Relaxed structures: C2/m NbSb2(10-1) on P-3m1 HfSe2(0001)

2 cells of NbSb2(10-1) on 6 of HfSe2(0001), with [010] along [11-20]; the film is strained by +3.2% and +2.6% in the plane and −1.3% along its normal. The learned potential PET-MAD placed the film on the substrate, for up to three pairs of terminations. DFT then relaxed up to 6 Å on each side of the interface, with the rest of the substrate held and the rest of the film rigid, and the same atoms of each slab alone.

The strained slab of C2/m NbSb2(10-1) alone (12 Nb and 24 Sb atoms), relaxed in r2SCAN+rVV10:
36
Lattice="3.7548 0 0 0 19.5104 0 0 0 24" pbc="T T F"
Sb 0.938 3.237 6.657
Sb 0.936 12.993 6.657
Sb 0.938 7.072 7.195
Sb 0.936 16.827 7.195
Nb 2.814 5.111 7.922
Nb 2.813 14.866 7.922
Nb 2.815 2 8.474
Nb 2.813 11.755 8.474
Sb 0.936 9.504 8.815
Sb 0.937 19.259 8.815
Sb 0.937 3.846 9.779
Sb 0.936 13.601 9.779
Sb 2.813 6.603 10.408
Sb 2.813 16.358 10.408
Sb 2.814 0.925 11.118
Sb 2.813 10.68 11.118
Nb 0.936 8.535 11.625
Nb 0.936 18.29 11.625
Nb 0.936 5.365 12.318
Nb 0.936 15.12 12.318
Sb 2.815 3.253 12.862
Sb 2.815 13.009 12.862
Sb 2.813 7.206 13.564
Sb 2.813 16.961 13.564
Sb 0.937 0.328 14.169
Sb 0.937 10.083 14.169
Sb 0.937 4.359 15.185
Sb 0.937 14.115 15.185
Nb 2.813 2.095 15.46
Nb 2.813 11.85 15.46
Nb 2.814 8.746 15.953
Nb 2.814 18.502 15.953
Sb 0.936 6.82 16.81
Sb 0.936 16.575 16.81
Sb 0.935 0.835 17.333
Sb 0.935 10.59 17.333
